Relaxed structures: GaCl2I

Hydrostatic pressure was applied to GaCl2I. The atoms and the lattice relaxed at each pressure.

GaCl2I (C2/m), relaxed in HSE06+D3 (VASP):
{"group": "C2/m", "cell": {"a": 12.13, "b": 7.93, "c": 7.5, "beta": 124.57}, "sites": [["Cl", "4g", 0, 0.206, 0], ["Cl", "4i", 0.1886, 0.5, 0.8284], ["Ga", "4i", 0.1548, 0, 0.2193], ["I", "4i", 0.1977, 0, 0.5819]]}

GaCl2I (C2/m), relaxed in rVV10 (our DFT code):
{"group": "C2/m", "cell": {"a": 11.895, "b": 7.351, "c": 7.257, "beta": 122.84}, "sites": [["Cl", "4g", 0, 0.2251, 0], ["Cl", "4i", 0.1808, 0.5, 0.8279], ["Ga", "4i", 0.1574, 0, 0.2265], ["I", "4i", 0.1981, 0, 0.6033]]}

GaCl2I (C2/m), relaxed in optPBE-vdW (VASP):
{"group": "C2/m", "cell": {"a": 11.792, "b": 7.773, "c": 7.427, "beta": 123.97}, "sites": [["Cl", "4g", 0, 0.2127, 0], ["Cl", "4i", 0.1743, 0.5, 0.8194], ["Ga", "4i", 0.1603, 0, 0.2263], ["I", "4i", 0.2017, 0, 0.5949]]}

GaCl2I (C2/m), relaxed in r2SCAN+rVV10 (our DFT code) (doubtful: it relaxed to a cell whose proportions differ from the given one's by over 8%):
{"group": "C2/m", "cell": {"a": 12.054, "b": 7.286, "c": 7.341, "beta": 123.55}, "sites": [["Cl", "4g", 0, 0.2238, 0], ["Cl", "4i", 0.1901, 0.5, 0.8354], ["Ga", "4i", 0.1539, 0, 0.2191], ["I", "4i", 0.1952, 0, 0.5877]]}

GaCl2I (C2/m), at 1.5 GPa, relaxed in HSE06+D3 (VASP):
{"group": "C2/m", "cell": {"a": 11.469, "b": 7.196, "c": 7.194, "beta": 123.79}, "sites": [["Cl", "4g", 0, 0.224, 0], ["Cl", "4i", 0.1692, 0.5, 0.8115], ["Ga", "4i", 0.161, 0, 0.2282], ["I", "4i", 0.197, 0, 0.5982]]}

GaCl2I (C2/m), at 1.5 GPa, relaxed in rVV10 (our DFT code):
{"group": "C2/m", "cell": {"a": 11.361, "b": 7.091, "c": 7.035, "beta": 122.32}, "sites": [["Cl", "4g", 0, 0.2302, 0], ["Cl", "4i", 0.1625, 0.5, 0.8053], ["Ga", "4i", 0.162, 0, 0.2355], ["I", "4i", 0.199, 0, 0.6186]]}

GaCl2I (C2/m), at 1.5 GPa, relaxed in r2SCAN+D3(BJ) (our DFT code):
{"group": "C2/m", "cell": {"a": 11.506, "b": 6.999, "c": 7.149, "beta": 123.34}, "sites": [["Cl", "4g", 0, 0.2303, 0], ["Cl", "4i", 0.172, 0.5, 0.8166], ["Ga", "4i", 0.1598, 0, 0.2269], ["I", "4i", 0.196, 0, 0.5993]]}

GaCl2I (C2/m), at 1.5 GPa, relaxed in LDA (VASP):
{"group": "C2/m", "cell": {"a": 11.387, "b": 6.666, "c": 6.954, "beta": 122.92}, "sites": [["Cl", "4g", 0, 0.2398, 0], ["Cl", "4i", 0.1737, 0.5, 0.8253], ["Ga", "4i", 0.1602, 0, 0.2287], ["I", "4i", 0.1967, 0, 0.6102]]}

GaCl2I (C2/m), at 1.5 GPa, relaxed in optPBE-vdW (VASP):
{"group": "C2/m", "cell": {"a": 11.461, "b": 7.213, "c": 7.161, "beta": 123.11}, "sites": [["Cl", "4g", 0, 0.2265, 0], ["Cl", "4i", 0.1644, 0.5, 0.8063], ["Ga", "4i", 0.1621, 0, 0.2328], ["I", "4i", 0.1984, 0, 0.6087]]}

GaCl2I (C2/m), at 1.5 GPa, relaxed in r2SCAN+rVV10 (our DFT code):
{"group": "C2/m", "cell": {"a": 11.494, "b": 6.947, "c": 7.129, "beta": 123.24}, "sites": [["Cl", "4g", 0, 0.2319, 0], ["Cl", "4i", 0.1718, 0.5, 0.8172], ["Ga", "4i", 0.1598, 0, 0.227], ["I", "4i", 0.1957, 0, 0.6002]]}

GaCl2I (C2/m), at 3 GPa, relaxed in HSE06+D3 (VASP):
{"group": "C2/m", "cell": {"a": 11.27, "b": 6.871, "c": 7.054, "beta": 123.61}, "sites": [["Cl", "4g", 0, 0.2324, 0], ["Cl", "4i", 0.1624, 0.5, 0.8048], ["Ga", "4i", 0.1635, 0, 0.2317], ["I", "4i", 0.1955, 0, 0.6047]]}

GaCl2I (C2/m), at 3 GPa, relaxed in rVV10 (our DFT code):
{"group": "C2/m", "cell": {"a": 11.024, "b": 6.974, "c": 6.846, "beta": 121.43}, "sites": [["Cl", "4g", 0, 0.2315, 0], ["Cl", "4i", 0.1521, 0.5, 0.79], ["Ga", "4i", 0.1632, 0, 0.2416], ["I", "4i", 0.1997, 0, 0.632]]}

GaCl2I (C2/m), at 3 GPa, relaxed in r2SCAN+D3(BJ) (our DFT code):
{"group": "C2/m", "cell": {"a": 11.222, "b": 6.813, "c": 6.998, "beta": 123.02}, "sites": [["Cl", "4g", 0, 0.2342, 0], ["Cl", "4i", 0.1623, 0.5, 0.8057], ["Ga", "4i", 0.1625, 0, 0.2316], ["I", "4i", 0.1961, 0, 0.6082]]}

GaCl2I (C2/m), at 3 GPa, relaxed in LDA (VASP):
{"group": "C2/m", "cell": {"a": 11.1, "b": 6.557, "c": 6.833, "beta": 122.89}, "sites": [["Cl", "4g", 0, 0.2413, 0], ["Cl", "4i", 0.1618, 0.5, 0.8094], ["Ga", "4i", 0.1637, 0, 0.2344], ["I", "4i", 0.197, 0, 0.6186]]}

GaCl2I (C2/m), at 3 GPa, relaxed in optPBE-vdW (VASP):
{"group": "C2/m", "cell": {"a": 11.202, "b": 6.99, "c": 6.983, "beta": 122.49}, "sites": [["Cl", "4g", 0, 0.2313, 0], ["Cl", "4i", 0.1566, 0.5, 0.7962], ["Ga", "4i", 0.1636, 0, 0.2374], ["I", "4i", 0.198, 0, 0.6192]]}

GaCl2I (C2/m), at 3 GPa, relaxed in r2SCAN+rVV10 (our DFT code):
{"group": "C2/m", "cell": {"a": 11.203, "b": 6.787, "c": 6.979, "beta": 122.93}, "sites": [["Cl", "4g", 0, 0.235, 0], ["Cl", "4i", 0.1617, 0.5, 0.8053], ["Ga", "4i", 0.1626, 0, 0.2319], ["I", "4i", 0.1961, 0, 0.6094]]}

GaCl2I (C2/m), at 4.5 GPa, relaxed in HSE06+D3 (VASP):
{"group": "C2/m", "cell": {"a": 11.099, "b": 6.69, "c": 6.938, "beta": 123.41}, "sites": [["Cl", "4g", 0, 0.2366, 0], ["Cl", "4i", 0.1568, 0.5, 0.7988], ["Ga", "4i", 0.1653, 0, 0.2347], ["I", "4i", 0.195, 0, 0.6108]]}

GaCl2I (C2/m), at 4.5 GPa, relaxed in rVV10 (our DFT code):
{"group": "C2/m", "cell": {"a": 10.758, "b": 6.899, "c": 6.682, "beta": 120.36}, "sites": [["Cl", "4g", 0, 0.2321, 0], ["Cl", "4i", 0.1455, 0.5, 0.7785], ["Ga", "4i", 0.1626, 0, 0.2463], ["I", "4i", 0.2, 0, 0.6441]]}

GaCl2I (C2/m), at 4.5 GPa, relaxed in r2SCAN+D3(BJ) (our DFT code):
{"group": "C2/m", "cell": {"a": 10.989, "b": 6.712, "c": 6.853, "beta": 122.45}, "sites": [["Cl", "4g", 0, 0.2357, 0], ["Cl", "4i", 0.1549, 0.5, 0.7959], ["Ga", "4i", 0.1638, 0, 0.2356], ["I", "4i", 0.1967, 0, 0.6176]]}

GaCl2I (C2/m), at 4.5 GPa, relaxed in LDA (VASP):
{"group": "C2/m", "cell": {"a": 10.855, "b": 6.5, "c": 6.7, "beta": 122.4}, "sites": [["Cl", "4g", 0, 0.2413, 0], ["Cl", "4i", 0.1527, 0.5, 0.796], ["Ga", "4i", 0.1653, 0, 0.2392], ["I", "4i", 0.1976, 0, 0.6283]]}

GaCl2I (C2/m), at 4.5 GPa, relaxed in optPBE-vdW (VASP):
{"group": "C2/m", "cell": {"a": 10.944, "b": 6.884, "c": 6.806, "beta": 121.5}, "sites": [["Cl", "4g", 0, 0.2326, 0], ["Cl", "4i", 0.1499, 0.5, 0.7857], ["Ga", "4i", 0.1636, 0, 0.2421], ["I", "4i", 0.1986, 0, 0.6316]]}

GaCl2I (C2/m), at 4.5 GPa, relaxed in r2SCAN+rVV10 (our DFT code):
{"group": "C2/m", "cell": {"a": 10.953, "b": 6.706, "c": 6.824, "beta": 122.21}, "sites": [["Cl", "4g", 0, 0.2357, 0], ["Cl", "4i", 0.154, 0.5, 0.7945], ["Ga", "4i", 0.1636, 0, 0.2362], ["I", "4i", 0.197, 0, 0.62]]}

GaCl2I (C2/m), at 6 GPa, relaxed in HSE06+D3 (VASP):
{"group": "C2/m", "cell": {"a": 10.957, "b": 6.574, "c": 6.836, "beta": 123.15}, "sites": [["Cl", "4g", 0, 0.2389, 0], ["Cl", "4i", 0.1522, 0.5, 0.7937], ["Ga", "4i", 0.1666, 0, 0.2373], ["I", "4i", 0.1949, 0, 0.6166]]}

GaCl2I (C2/m), at 6 GPa, relaxed in rVV10 (our DFT code) (doubtful: it relaxed to a cell whose proportions differ from the given one's by over 8%):
{"group": "C2/m", "cell": {"a": 10.556, "b": 6.829, "c": 6.563, "beta": 119.54}, "sites": [["Cl", "4g", 0, 0.2329, 0], ["Cl", "4i", 0.141, 0.5, 0.7702], ["Ga", "4i", 0.1618, 0, 0.25], ["I", "4i", 0.1999, 0, 0.653]]}

GaCl2I (C2/m), at 6 GPa, relaxed in r2SCAN+D3(BJ) (our DFT code):
{"group": "C2/m", "cell": {"a": 10.73, "b": 6.679, "c": 6.683, "beta": 121.31}, "sites": [["Cl", "4g", 0, 0.2349, 0], ["Cl", "4i", 0.1482, 0.5, 0.7847], ["Ga", "4i", 0.1634, 0, 0.2401], ["I", "4i", 0.198, 0, 0.6303]]}

GaCl2I (C2/m), at 6 GPa, relaxed in LDA (VASP):
{"group": "C2/m", "cell": {"a": 10.529, "b": 6.528, "c": 6.502, "beta": 120.75}, "sites": [["Cl", "4g", 0, 0.2385, 0], ["Cl", "4i", 0.1445, 0.5, 0.7798], ["Ga", "4i", 0.1636, 0, 0.2452], ["I", "4i", 0.1993, 0, 0.6451]]}

GaCl2I (C2/m), at 6 GPa, relaxed in optPBE-vdW (VASP):
{"group": "C2/m", "cell": {"a": 10.716, "b": 6.815, "c": 6.651, "beta": 120.46}, "sites": [["Cl", "4g", 0, 0.2333, 0], ["Cl", "4i", 0.1448, 0.5, 0.7763], ["Ga", "4i", 0.1627, 0, 0.2461], ["I", "4i", 0.1988, 0, 0.6428]]}

GaCl2I (C2/m), at 6 GPa, relaxed in r2SCAN+rVV10 (our DFT code):
{"group": "C2/m", "cell": {"a": 10.675, "b": 6.689, "c": 6.645, "beta": 120.91}, "sites": [["Cl", "4g", 0, 0.2345, 0], ["Cl", "4i", 0.147, 0.5, 0.7823], ["Ga", "4i", 0.1628, 0, 0.241], ["I", "4i", 0.1983, 0, 0.6338]]}
